Relaxed structures from a DFT study of tricarbonyl(1,3-cyclohexadiene)ruthenium adsorbed on amorphous HfO2 with 6.7 OH per nm²

They can include metastable forms and reference structures, such as a clean host or a free molecule. Learned potentials proposed many of the starting structures, and made any amorphous part.

A slab (C9H22Hf28O66Ru), relaxed in r2SCAN+rVV10 with the first 49 atoms held:
126
Lattice="11.0452 0 0 -0.3012 10.8186 0 0 0 34" pbc="T T F"
H 3.936 6.808 5
O 4.146 7.473 5.655
H 0.503 1.544 6.021
H 2.618 3.776 6.006
O 1.034 0.885 6.479
O 1.971 3.436 6.627
H 6.892 8.544 6.691
O 1.544 9.102 6.869
O 9.528 8.735 7.066
Hf 3.057 7.979 7.209
H 4.377 10.627 7.22
O 2.018 6.307 7.3
O 4.565 9.685 7.311
O 6.901 8.257 7.61
Hf -0.088 9.996 7.559
O 10.165 4.413 7.75
Hf 2.333 1.742 7.914
O 4.261 1.958 7.916
Hf 1.026 4.792 7.981
H 6.879 6.044 7.958
O 9.872 0.572 8.287
O 6.962 5.309 8.578
O 7.571 2.533 8.751
Hf 8.725 8.243 8.782
O 1.72 0.124 8.932
Hf 5.617 9.168 9.042
O 1.548 3.061 9.13
Hf 8.717 4.309 9.109
O 3.958 7.954 9.117
Hf 5.618 2.347 9.356
O 9.403 6.454 9.389
O 10.53 9.066 9.431
O 5.564 0.263 9.567
Hf 8.797 1.012 9.78
O 7.66 9.826 9.836
O 0.983 5.385 9.872
O 5.046 4.194 9.951
O 6.887 7.56 9.973
O 9.74 2.813 10.215
Hf 6.206 5.764 10.69
O 1.466 8.172 10.661
Hf 0.733 10.249 10.7
Hf -0.152 6.857 10.828
Hf 0.517 3.438 10.92
O 7.726 4.499 10.956
O 4.279 2.079 11.061
O 6.846 1.814 11.203
Hf 3.387 7.977 11.179
O 5.192 9.052 11.168
O 9.961 0.163 11.258
O 0.983 1.477 11.338
O 4.176 6.113 11.329
O 2.798 10.174 11.545
Hf 5.154 0.3 11.635
O 10.293 5.039 11.59
Hf 7.38 8.698 11.748
Hf 4.028 4.005 11.765
O 9.403 8.09 11.789
O 2.091 3.872 12.158
O 6.737 6.882 12.47
O 6.688 10.46 12.499
Hf 7.481 3.122 12.61
O 5.773 4.238 12.611
O 0.451 9.903 12.726
O 0.39 6.87 12.916
Hf 10.788 1.062 12.986
O -0.071 3.156 13.217
O 3.015 8.111 13.242
O 8.857 1.72 13.253
O 4.413 0.173 13.524
Hf 10.224 5.155 13.574
Hf 10.155 8.588 13.745
O 8.287 4.684 13.816
O 7.939 8.759 13.839
Hf 2.244 10.085 13.757
H 5.798 4.863 13.925
O 3.202 5.2 14.013
O 1.569 1.227 14.071
O 6.566 1.867 14.112
Hf 7.914 0.127 14.155
Hf 1.87 3.332 14.158
O 3.901 2.858 14.309
Hf 7.418 6.692 14.383
Hf 1.932 6.799 14.378
O 9.632 10.509 14.381
O 9.458 6.835 14.618
O 0.742 5.043 14.816
O 5.884 5.306 14.843
O 0.986 8.62 14.861
Hf 4.923 1.318 15.093
O 6.181 10.635 15.656
O 3.106 10.668 15.708
H 10.458 2.942 15.766
Hf 4.196 4.673 15.813
H 6.085 9.698 15.919
O 6.635 7.648 15.958
H 8.02 2.399 16.142
O 2.352 3.604 16.25
O 2.964 6.463 16.16
C 10.173 2.139 16.436
H 2.527 10.663 16.474
O 5.064 2.798 16.619
H 1.705 4.205 16.641
H 6.067 7.139 16.558
C 8.802 1.841 16.651
H -0.062 10.23 16.69
H 3.121 6.883 17.009
H 8.762 9.719 17.064
H 1.077 1.798 17.241
C 0.05 1.448 17.279
H 5.431 2.838 17.506
O 4.896 5.523 17.494
C 10.6 10.793 17.55
C 8.563 0.884 17.698
C 9.121 10.46 17.792
H 7.526 0.747 17.988
H 5.551 5.165 18.097
H 0.158 10.503 18.414
Ru 9.638 2.665 18.486
C 10.72 4.247 18.512
O 0.369 5.16 18.47
H 8.98 10.003 18.773
C 8.024 3.529 18.983
O 6.983 3.962 19.221
C 10.153 1.872 20.152
O 10.465 1.328 21.109

A slab (C9H22Hf28O66Ru), relaxed in r2SCAN+rVV10 with the first 49 atoms held:
126
Lattice="11.0452 0 0 -0.3012 10.8186 0 0 0 34" pbc="T T F"
H 3.936 6.808 5
O 4.146 7.473 5.655
H 0.503 1.544 6.021
H 2.618 3.776 6.006
O 1.034 0.885 6.479
O 1.971 3.436 6.627
H 6.892 8.544 6.691
O 1.544 9.102 6.869
O 9.528 8.735 7.066
Hf 3.057 7.979 7.209
H 4.377 10.627 7.22
O 2.018 6.307 7.3
O 4.565 9.685 7.311
O 6.901 8.257 7.61
Hf -0.088 9.996 7.559
O 10.165 4.413 7.75
Hf 2.333 1.742 7.914
O 4.261 1.958 7.916
Hf 1.026 4.792 7.981
H 6.879 6.044 7.958
O 9.872 0.572 8.287
O 6.962 5.309 8.578
O 7.571 2.533 8.751
Hf 8.725 8.243 8.782
O 1.72 0.124 8.932
Hf 5.617 9.168 9.042
O 1.548 3.061 9.13
Hf 8.717 4.309 9.109
O 3.958 7.954 9.117
Hf 5.618 2.347 9.356
O 9.403 6.454 9.389
O 10.53 9.066 9.431
O 5.564 0.263 9.567
Hf 8.797 1.012 9.78
O 7.66 9.826 9.836
O 0.983 5.385 9.872
O 5.046 4.194 9.951
O 6.887 7.56 9.973
O 9.74 2.813 10.215
Hf 6.206 5.764 10.69
O 1.466 8.172 10.661
Hf 0.733 10.249 10.7
Hf -0.152 6.857 10.828
Hf 0.517 3.438 10.92
O 7.726 4.499 10.956
O 4.279 2.079 11.061
O 6.846 1.814 11.203
Hf 3.387 7.977 11.179
O 5.192 9.052 11.168
O 9.97 0.159 11.251
O 0.987 1.48 11.346
O 4.173 6.112 11.328
O 2.794 10.164 11.546
Hf 5.178 0.308 11.636
O 10.3 5.036 11.596
Hf 4.021 4.005 11.76
O 9.404 8.089 11.791
Hf 7.382 8.704 11.753
O 2.086 3.864 12.169
O 6.733 6.889 12.472
O 6.69 10.458 12.516
Hf 7.476 3.123 12.614
O 5.764 4.24 12.61
O 0.449 9.9 12.728
O 0.389 6.869 12.921
Hf 10.789 1.062 12.985
O 8.855 1.713 13.217
O -0.076 3.151 13.24
O 3.017 8.103 13.244
O 4.394 0.2 13.502
Hf 10.223 5.148 13.582
Hf 10.156 8.588 13.75
Hf 2.256 10.07 13.738
O 8.278 4.694 13.805
O 7.951 8.767 13.845
H 5.793 4.864 13.928
O 3.199 5.193 14.021
O 1.559 1.219 14.097
O 6.545 1.86 14.078
Hf 7.927 0.148 14.176
Hf 1.858 3.326 14.174
O 3.888 2.854 14.348
Hf 7.417 6.693 14.379
Hf 1.928 6.795 14.383
O 9.646 10.519 14.403
O 9.457 6.833 14.624
O 0.742 5.049 14.826
O 5.881 5.303 14.848
O 0.987 8.613 14.866
Hf 4.934 1.299 15.088
O 3.163 10.594 15.679
O 6.183 10.63 15.665
Hf 4.19 4.655 15.806
H 6.077 9.689 15.906
O 6.627 7.647 15.953
O 8.549 1.711 16.133
H 0.713 0.224 16.186
O 2.968 6.452 16.17
O 2.334 3.607 16.269
H 6.045 7.138 16.538
H 2.649 10.493 16.484
O 5.035 2.774 16.63
H 1.673 4.206 16.636
C 9.287 1.716 17.023
H 3.166 6.895 16.999
C 0.712 0.133 17.266
H 5.543 2.796 17.442
H 9.733 9.685 17.371
O 4.91 5.512 17.497
H 2.224 1.67 17.638
H 5.624 5.173 18.038
C 10.493 10.171 17.977
C 1.562 0.932 18.08
Ru 10.532 1.529 18.42
C 10.915 3.404 18.549
O 0.132 4.519 18.598
H 0.364 8.501 18.927
C -0.141 9.427 19.227
C 1.322 0.826 19.487
H 10.012 9.121 19.777
C 9.366 1.279 19.92
H 1.837 1.544 20.118
C 0.776 10.287 20.109
H 1.742 9.789 20.26
O 8.693 1.07 20.822
H 0.344 10.418 21.103

A slab (C9H22Hf28O66Ru), relaxed in r2SCAN+rVV10 with the first 49 atoms held:
126
Lattice="11.0452 0 0 -0.3012 10.8186 0 0 0 34" pbc="T T F"
H 3.936 6.808 5
O 4.146 7.473 5.655
H 0.503 1.544 6.021
H 2.618 3.776 6.006
O 1.034 0.885 6.479
O 1.971 3.436 6.627
H 6.892 8.544 6.691
O 1.544 9.102 6.869
O 9.528 8.735 7.066
Hf 3.057 7.979 7.209
H 4.377 10.627 7.22
O 2.018 6.307 7.3
O 4.565 9.685 7.311
O 6.901 8.257 7.61
Hf -0.088 9.996 7.559
O 10.165 4.413 7.75
Hf 2.333 1.742 7.914
O 4.261 1.958 7.916
Hf 1.026 4.792 7.981
H 6.879 6.044 7.958
O 9.872 0.572 8.287
O 6.962 5.309 8.578
O 7.571 2.533 8.751
Hf 8.725 8.243 8.782
O 1.72 0.124 8.932
Hf 5.617 9.168 9.042
O 1.548 3.061 9.13
Hf 8.717 4.309 9.109
O 3.958 7.954 9.117
Hf 5.618 2.347 9.356
O 9.403 6.454 9.389
O 10.53 9.066 9.431
O 5.564 0.263 9.567
Hf 8.797 1.012 9.78
O 7.66 9.826 9.836
O 0.983 5.385 9.872
O 5.046 4.194 9.951
O 6.887 7.56 9.973
O 9.74 2.813 10.215
Hf 6.206 5.764 10.69
O 1.466 8.172 10.661
Hf 0.733 10.249 10.7
Hf -0.152 6.857 10.828
Hf 0.517 3.438 10.92
O 7.726 4.499 10.956
O 4.279 2.079 11.061
O 6.846 1.814 11.203
Hf 3.387 7.977 11.179
O 5.192 9.052 11.168
O 9.962 0.162 11.26
O 0.982 1.479 11.341
O 4.169 6.112 11.327
Hf 5.152 0.3 11.637
O 10.3 5.036 11.593
O 2.797 10.178 11.551
Hf 7.381 8.695 11.747
Hf 4.022 4.005 11.764
O 9.406 8.089 11.794
O 2.085 3.871 12.164
O 6.725 6.888 12.466
O 6.689 10.458 12.493
Hf 7.478 3.126 12.605
O 5.77 4.243 12.603
O 0.453 9.905 12.73
O 0.397 6.869 12.917
Hf 10.792 1.063 12.99
O 8.859 1.723 13.248
O -0.073 3.154 13.241
O 3.019 8.11 13.244
O 4.433 0.151 13.535
Hf 10.232 5.154 13.577
O 8.283 4.708 13.782
Hf 10.161 8.597 13.752
O 7.939 8.761 13.841
Hf 2.251 10.085 13.764
H 5.784 4.873 13.915
O 3.201 5.195 14.02
Hf 7.915 0.133 14.143
O 1.573 1.224 14.074
O 6.565 1.868 14.093
Hf 1.865 3.33 14.169
O 3.904 2.858 14.303
Hf 7.429 6.687 14.375
Hf 1.937 6.798 14.38
O 9.629 10.522 14.395
O 9.47 6.84 14.617
O 0.749 5.052 14.823
O 5.875 5.31 14.835
O 0.992 8.617 14.863
Hf 4.931 1.329 15.093
H 9.215 2.896 15.566
O 3.122 10.674 15.711
O 6.259 10.72 15.724
Hf 4.194 4.662 15.814
O 6.726 7.576 16.017
H 6.167 9.809 16.056
O 2.967 6.453 16.177
O 2.349 3.579 16.253
H 7.802 4.844 16.472
H 2.534 10.714 16.47
O 5.05 2.796 16.617
C 8.896 2.938 16.616
H 6.132 7.085 16.604
H 7.95 2.39 16.66
H 1.671 4.138 16.653
H 10.831 1.996 16.962
C 8.639 4.384 16.989
H 3.191 6.923 16.984
H 9.782 6.276 17.097
C 9.73 5.229 17.369
C 9.946 2.304 17.538
H 5.372 2.757 17.522
O 4.934 5.508 17.491
H 9.556 1.396 18.002
H 5.641 5.127 18.018
C 10.667 4.636 18.251
C 10.375 3.277 18.616
H 0.427 5.215 18.689
Ru 8.692 4.612 19.203
C 7.678 6.245 19.345
O 6.474 2.538 19.36
H -0.061 2.854 19.408
C 7.316 3.325 19.389
O 7.098 7.226 19.439
C 9.285 4.746 21.021
O 9.662 4.781 22.1

A slab (C9H22Hf28O66Ru), relaxed in r2SCAN+rVV10 with the first 49 atoms held:
126
Lattice="11.0452 0 0 -0.3012 10.8186 0 0 0 34" pbc="T T F"
H 3.936 6.808 5
O 4.146 7.473 5.655
H 0.503 1.544 6.021
H 2.618 3.776 6.006
O 1.034 0.885 6.479
O 1.971 3.436 6.627
H 6.892 8.544 6.691
O 1.544 9.102 6.869
O 9.528 8.735 7.066
Hf 3.057 7.979 7.209
H 4.377 10.627 7.22
O 2.018 6.307 7.3
O 4.565 9.685 7.311
O 6.901 8.257 7.61
Hf -0.088 9.996 7.559
O 10.165 4.413 7.75
Hf 2.333 1.742 7.914
O 4.261 1.958 7.916
Hf 1.026 4.792 7.981
H 6.879 6.044 7.958
O 9.872 0.572 8.287
O 6.962 5.309 8.578
O 7.571 2.533 8.751
Hf 8.725 8.243 8.782
O 1.72 0.124 8.932
Hf 5.617 9.168 9.042
O 1.548 3.061 9.13
Hf 8.717 4.309 9.109
O 3.958 7.954 9.117
Hf 5.618 2.347 9.356
O 9.403 6.454 9.389
O 10.53 9.066 9.431
O 5.564 0.263 9.567
Hf 8.797 1.012 9.78
O 7.66 9.826 9.836
O 0.983 5.385 9.872
O 5.046 4.194 9.951
O 6.887 7.56 9.973
O 9.74 2.813 10.215
Hf 6.206 5.764 10.69
O 1.466 8.172 10.661
Hf 0.733 10.249 10.7
Hf -0.152 6.857 10.828
Hf 0.517 3.438 10.92
O 7.726 4.499 10.956
O 4.279 2.079 11.061
O 6.846 1.814 11.203
Hf 3.387 7.977 11.179
O 5.192 9.052 11.168
O 9.954 0.164 11.265
O 0.977 1.476 11.332
O 4.175 6.113 11.33
O 2.798 10.181 11.549
Hf 5.151 0.298 11.633
O 10.293 5.04 11.595
Hf 7.384 8.7 11.743
Hf 4.03 4.002 11.777
O 9.405 8.09 11.793
O 2.09 3.876 12.159
O 6.735 6.886 12.464
O 6.691 10.462 12.489
Hf 7.488 3.127 12.602
O 5.783 4.25 12.609
O 0.451 9.901 12.726
O 0.387 6.869 12.918
Hf 10.792 1.061 12.99
O -0.067 3.155 13.21
O 3.018 8.111 13.236
O 8.863 1.727 13.262
O 4.447 0.138 13.534
Hf 10.23 5.15 13.582
O 8.287 4.693 13.821
Hf 10.16 8.595 13.752
O 7.936 8.761 13.838
Hf 2.251 10.09 13.759
H 5.806 4.871 13.918
O 1.595 1.22 14.038
O 3.206 5.209 14.006
Hf 7.915 0.134 14.14
O 6.572 1.878 14.098
Hf 1.861 3.32 14.155
O 3.901 2.859 14.254
Hf 7.424 6.703 14.369
Hf 1.932 6.804 14.367
O 9.627 10.513 14.384
O 9.462 6.837 14.631
O 0.751 5.043 14.821
O 5.889 5.317 14.839
O 0.993 8.622 14.857
Hf 4.923 1.344 15.072
O 3.114 10.7 15.708
O 6.259 10.736 15.729
Hf 4.19 4.699 15.796
O 6.673 7.627 15.981
H 6.153 9.816 16.032
O 2.982 6.486 16.141
O 10.705 2.149 16.165
O 2.386 3.584 16.234
H 7.763 4.129 16.312
H 6.06 7.131 16.545
H 2.512 10.761 16.454
O 5.053 2.831 16.584
H 1.711 4.144 16.637
C 10.431 2.866 17.02
H 3.082 6.897 17.003
H 5.669 2.881 17.319
C 7.844 4.223 17.391
H 8.354 6.351 17.435
O 4.886 5.552 17.496
H 7.682 2.117 17.823
H 5.586 5.176 18.031
C 8.17 5.454 18.014
C 7.759 3.098 18.289
C 0.122 5.32 18.308
O 0.915 6.148 18.309
Ru 9.771 4.012 18.39
C 8.361 5.38 19.434
H 5.955 3.161 19.476
C 7.042 3.246 19.619
C 10.363 3.068 19.945
H 8.767 6.27 19.905
H 7.32 2.413 20.266
C 7.386 4.589 20.28
H 6.479 5.188 20.432
O 10.64 2.497 20.898
H 7.814 4.43 21.271
